Relaxed structures from a DFT study of Ti(HBr)N adsorbed on N/Ti-terminated TiN(100)

They can include metastable forms and reference structures, such as a clean host or a free molecule. Learned potentials proposed many of the starting structures, and made any amorphous part.

A slab (BrHN49Ti49), relaxed in rev-vdW-DF2 with the first 48 atoms held:
100
Lattice="10.7848 0 0 -4.148 9.9552 0 0 0 25" pbc="T T F"
N 0.01 0 6
Ti 2.084 0.415 6
N 4.158 0.83 6
Ti 6.232 1.244 6
N 8.306 1.659 6
Ti -0.405 2.074 6
N 1.669 2.489 6
Ti 3.743 2.904 6
N 5.817 3.318 6
Ti 7.891 3.733 6
N -0.82 4.148 6
Ti 1.254 4.563 6
N 3.328 4.978 6
Ti 5.402 5.392 6
N 7.476 5.807 6
Ti -1.234 6.222 6
N 0.84 6.637 6
Ti 2.914 7.052 6
N 4.988 7.466 6
Ti 7.062 7.881 6
N -1.649 8.296 6
Ti 0.425 8.711 6
N 2.499 9.126 6
Ti 4.573 9.54 6
Ti 0.01 0 8.115
N 2.084 0.415 8.115
Ti 4.158 0.83 8.115
N 6.232 1.244 8.115
Ti 8.306 1.659 8.115
N -0.405 2.074 8.115
Ti 1.669 2.489 8.115
N 3.743 2.904 8.115
Ti 5.817 3.318 8.115
N 7.891 3.733 8.115
Ti -0.82 4.148 8.115
N 1.254 4.563 8.115
Ti 3.328 4.978 8.115
N 5.402 5.392 8.115
Ti 7.476 5.807 8.115
N -1.234 6.222 8.115
Ti 0.84 6.637 8.115
N 2.914 7.052 8.115
Ti 4.988 7.466 8.115
N 7.062 7.881 8.115
Ti -1.649 8.296 8.115
N 0.425 8.711 8.115
Ti 2.499 9.126 8.115
N 4.573 9.54 8.115
Ti 6.221 1.238 10.217
N 8.31 1.663 10.243
Ti -0.368 2.069 10.226
Ti 3.711 2.881 10.22
N 5.813 3.318 10.242
Ti 7.9 3.737 10.212
N -0.818 4.145 10.241
Ti 1.258 4.522 10.219
N 3.328 4.976 10.241
Ti 5.407 5.395 10.213
N 7.477 5.807 10.238
Ti -1.237 6.225 10.214
N 0.842 6.63 10.243
Ti 2.913 7.057 10.211
N 4.986 7.464 10.238
Ti 7.065 7.889 10.225
Ti 0.414 8.727 10.222
N 2.498 9.124 10.237
Ti 4.578 9.539 10.22
N 0.008 0.001 10.252
Ti 2.076 0.441 10.316
N 4.155 0.83 10.253
N 1.668 2.49 10.27
N -1.65 8.305 10.255
Ti 8.288 1.671 12.229
Ti 5.827 3.338 12.227
Ti -0.834 4.153 12.233
Ti 3.339 4.982 12.231
Ti 7.466 5.802 12.232
Ti 0.856 6.639 12.228
Ti 4.982 7.447 12.232
Ti 2.505 9.111 12.231
Ti 4.24 0.833 12.284
N -0.443 2.087 12.333
N 3.771 2.929 12.33
Ti -1.627 8.213 12.268
Ti 6.56 9.924 12.289
N 2.081 0.404 12.411
N 6.237 1.247 12.39
N 7.891 3.731 12.379
N 1.251 4.587 12.37
N 5.402 5.389 12.382
N -1.232 6.216 12.395
N 2.913 7.048 12.38
N 7.047 7.862 12.375
N 0.443 8.698 12.37
N 4.562 9.537 12.393
Ti 1.655 2.554 12.589
Ti 2.02 0.478 14.342
N 1.739 2.201 14.431
Br -1.56 8.563 16.155
H -1.802 9.062 17.555

A slab (BrHN49Ti49), relaxed in rev-vdW-DF2 with the first 48 atoms held:
100
Lattice="10.7848 0 0 -4.148 9.9552 0 0 0 25" pbc="T T F"
N 0.01 0 6
Ti 2.084 0.415 6
N 4.158 0.83 6
Ti 6.232 1.244 6
N 8.306 1.659 6
Ti -0.405 2.074 6
N 1.669 2.489 6
Ti 3.743 2.904 6
N 5.817 3.318 6
Ti 7.891 3.733 6
N -0.82 4.148 6
Ti 1.254 4.563 6
N 3.328 4.978 6
Ti 5.402 5.392 6
N 7.476 5.807 6
Ti -1.234 6.222 6
N 0.84 6.637 6
Ti 2.914 7.052 6
N 4.988 7.466 6
Ti 7.062 7.881 6
N -1.649 8.296 6
Ti 0.425 8.711 6
N 2.499 9.126 6
Ti 4.573 9.54 6
Ti 0.01 0 8.115
N 2.084 0.415 8.115
Ti 4.158 0.83 8.115
N 6.232 1.244 8.115
Ti 8.306 1.659 8.115
N -0.405 2.074 8.115
Ti 1.669 2.489 8.115
N 3.743 2.904 8.115
Ti 5.817 3.318 8.115
N 7.891 3.733 8.115
Ti -0.82 4.148 8.115
N 1.254 4.563 8.115
Ti 3.328 4.978 8.115
N 5.402 5.392 8.115
Ti 7.476 5.807 8.115
N -1.234 6.222 8.115
Ti 0.84 6.637 8.115
N 2.914 7.052 8.115
Ti 4.988 7.466 8.115
N 7.062 7.881 8.115
Ti -1.649 8.296 8.115
N 0.425 8.711 8.115
Ti 2.499 9.126 8.115
N 4.573 9.54 8.115
Ti 6.212 1.236 10.232
N 8.309 1.657 10.246
Ti -0.376 2.04 10.239
N 1.669 2.492 10.239
Ti 3.732 2.872 10.242
N 5.813 3.314 10.245
Ti 7.894 3.72 10.212
N -0.822 4.141 10.241
Ti 1.254 4.543 10.221
N 3.329 4.977 10.239
Ti 5.402 5.388 10.213
N 7.473 5.808 10.238
Ti -1.237 6.228 10.211
N 0.839 6.642 10.231
Ti 2.91 7.061 10.21
N 4.986 7.466 10.239
Ti 7.056 7.919 10.209
N -1.651 8.305 10.246
Ti 0.412 8.744 10.222
N 2.507 9.129 10.246
Ti 4.607 9.551 10.22
N 0.014 0.001 10.273
Ti 2.067 0.442 10.312
N 4.148 0.83 10.26
Ti 8.306 1.664 12.239
Ti 5.816 3.328 12.239
Ti -0.847 4.174 12.23
Ti 3.344 5.002 12.231
Ti 7.46 5.788 12.221
Ti 0.85 6.64 12.217
Ti 4.984 7.454 12.229
Ti -1.644 8.221 12.238
Ti 2.506 9.111 12.235
N -0.431 2.095 12.346
Ti 1.643 2.607 12.314
N 1.24 4.619 12.327
N 7.055 7.842 12.312
N 0.434 8.69 12.343
N 2.09 0.46 12.399
Ti 4.23 0.806 12.363
N 6.243 1.24 12.395
N 3.755 2.931 12.355
N 7.889 3.731 12.377
N 5.403 5.391 12.378
N -1.242 6.225 12.381
N 2.915 7.055 12.378
N 4.566 9.533 12.378
Ti 6.619 9.902 12.639
H 3.891 0.439 14.275
Ti 1.997 0.732 14.373
N -3.67 9.793 14.441
Br 1.631 3.064 15.092

A slab (BrHN49Ti49), relaxed in rev-vdW-DF2 with the first 48 atoms held:
100
Lattice="10.7848 0 0 -4.148 9.9552 0 0 0 25" pbc="T T F"
N 0.01 0 6
Ti 2.084 0.415 6
N 4.158 0.83 6
Ti 6.232 1.244 6
N 8.306 1.659 6
Ti -0.405 2.074 6
N 1.669 2.489 6
Ti 3.743 2.904 6
N 5.817 3.318 6
Ti 7.891 3.733 6
N -0.82 4.148 6
Ti 1.254 4.563 6
N 3.328 4.978 6
Ti 5.402 5.392 6
N 7.476 5.807 6
Ti -1.234 6.222 6
N 0.84 6.637 6
Ti 2.914 7.052 6
N 4.988 7.466 6
Ti 7.062 7.881 6
N -1.649 8.296 6
Ti 0.425 8.711 6
N 2.499 9.126 6
Ti 4.573 9.54 6
Ti 0.01 0 8.115
N 2.084 0.415 8.115
Ti 4.158 0.83 8.115
N 6.232 1.244 8.115
Ti 8.306 1.659 8.115
N -0.405 2.074 8.115
Ti 1.669 2.489 8.115
N 3.743 2.904 8.115
Ti 5.817 3.318 8.115
N 7.891 3.733 8.115
Ti -0.82 4.148 8.115
N 1.254 4.563 8.115
Ti 3.328 4.978 8.115
N 5.402 5.392 8.115
Ti 7.476 5.807 8.115
N -1.234 6.222 8.115
Ti 0.84 6.637 8.115
N 2.914 7.052 8.115
Ti 4.988 7.466 8.115
N 7.062 7.881 8.115
Ti -1.649 8.296 8.115
N 0.425 8.711 8.115
Ti 2.499 9.126 8.115
N 4.573 9.54 8.115
Ti 2.081 0.407 10.225
N 4.159 0.832 10.238
Ti 6.233 1.239 10.211
N 8.303 1.666 10.243
Ti -0.402 2.071 10.214
N 1.669 2.489 10.238
Ti 3.739 2.902 10.213
N 5.817 3.319 10.241
Ti 7.887 3.774 10.219
N -0.822 4.151 10.241
Ti 1.246 4.559 10.212
N 3.332 4.978 10.242
Ti 5.435 5.415 10.22
Ti -1.271 6.227 10.226
N 0.836 6.633 10.243
Ti 2.924 7.058 10.217
Ti 0.419 8.712 10.22
N 2.5 9.127 10.237
Ti 4.584 9.524 10.222
N 7.477 5.806 10.27
N 4.99 7.466 10.254
Ti 7.07 7.855 10.316
N -1.647 8.295 10.252
N -4.138 9.947 10.255
Ti 4.163 0.849 12.232
Ti 8.29 1.657 12.228
Ti 1.68 2.494 12.232
Ti 5.806 3.314 12.231
Ti -0.805 4.143 12.233
Ti 3.319 4.958 12.227
Ti 0.858 6.625 12.229
Ti 2.492 9.14 12.231
Ti -0.012 0.083 12.269
N 5.374 5.367 12.33
N -1.196 6.209 12.333
Ti 4.905 7.463 12.284
Ti -1.562 8.327 12.289
N 2.098 0.434 12.375
N 6.232 1.248 12.38
N -0.407 2.08 12.395
N 3.744 2.907 12.382
N 7.895 3.709 12.37
N 1.255 4.565 12.379
N 2.909 7.049 12.39
N 7.065 7.893 12.412
N 0.435 8.715 12.392
N 4.554 9.554 12.369
Ti 7.491 5.743 12.59
Ti 7.127 7.818 14.343
N 7.405 6.096 14.431
Br 6.509 9.684 16.146
H 6.764 9.203 17.55

A slab (BrHN49Ti49), relaxed in rev-vdW-DF2 with the first 48 atoms held:
100
Lattice="10.7848 0 0 -4.148 9.9552 0 0 0 25" pbc="T T F"
N 0.01 0 6
Ti 2.084 0.415 6
N 4.158 0.83 6
Ti 6.232 1.244 6
N 8.306 1.659 6
Ti -0.405 2.074 6
N 1.669 2.489 6
Ti 3.743 2.904 6
N 5.817 3.318 6
Ti 7.891 3.733 6
N -0.82 4.148 6
Ti 1.254 4.563 6
N 3.328 4.978 6
Ti 5.402 5.392 6
N 7.476 5.807 6
Ti -1.234 6.222 6
N 0.84 6.637 6
Ti 2.914 7.052 6
N 4.988 7.466 6
Ti 7.062 7.881 6
N -1.649 8.296 6
Ti 0.425 8.711 6
N 2.499 9.126 6
Ti 4.573 9.54 6
Ti 0.01 0 8.115
N 2.084 0.415 8.115
Ti 4.158 0.83 8.115
N 6.232 1.244 8.115
Ti 8.306 1.659 8.115
N -0.405 2.074 8.115
Ti 1.669 2.489 8.115
N 3.743 2.904 8.115
Ti 5.817 3.318 8.115
N 7.891 3.733 8.115
Ti -0.82 4.148 8.115
N 1.254 4.563 8.115
Ti 3.328 4.978 8.115
N 5.402 5.392 8.115
Ti 7.476 5.807 8.115
N -1.234 6.222 8.115
Ti 0.84 6.637 8.115
N 2.914 7.052 8.115
Ti 4.988 7.466 8.115
N 7.062 7.881 8.115
Ti -1.649 8.296 8.115
N 0.425 8.711 8.115
Ti 2.499 9.126 8.115
N 4.573 9.54 8.115
N 0.011 0.001 10.239
Ti 2.087 0.405 10.21
N 4.159 0.825 10.231
Ti 6.234 1.238 10.211
N 8.309 1.658 10.238
Ti -0.404 2.079 10.213
N 1.668 2.489 10.239
Ti 3.744 2.923 10.221
N 5.82 3.326 10.241
Ti 7.888 3.746 10.212
N -0.816 4.152 10.245
Ti 1.265 4.594 10.242
N 3.329 4.974 10.239
Ti 5.374 5.426 10.239
N 7.474 5.81 10.246
Ti -1.214 6.23 10.232
Ti 7.028 7.87 10.22
N -1.657 8.292 10.246
Ti 0.437 8.678 10.222
N 2.501 9.117 10.246
Ti 4.579 9.503 10.209
N 0.849 6.636 10.261
Ti 2.931 7.025 10.312
N 4.983 7.466 10.273
Ti 0.013 0.013 12.229
Ti 4.147 0.826 12.217
Ti 8.322 1.678 12.221
Ti 1.654 2.464 12.231
Ti 5.845 3.292 12.23
Ti -0.818 4.139 12.239
Ti 7.477 5.803 12.239
Ti -1.657 8.31 12.235
Ti 2.494 9.2 12.238
N 3.758 2.847 12.327
Ti 3.355 4.859 12.314
N 5.428 5.371 12.346
N 0.416 8.732 12.343
N 4.579 9.579 12.312
N 2.082 0.411 12.378
N 6.24 1.241 12.381
N -0.406 2.075 12.378
N 7.893 3.735 12.377
N 1.242 4.535 12.355
N -1.246 6.226 12.395
Ti 0.767 6.66 12.363
N 2.908 7.006 12.399
N 7.068 7.889 12.378
Ti 5.015 7.52 12.639
H 1.106 7.027 14.275
Ti 3.001 6.734 14.373
N 4.521 7.626 14.441
Br 3.365 4.4 15.093
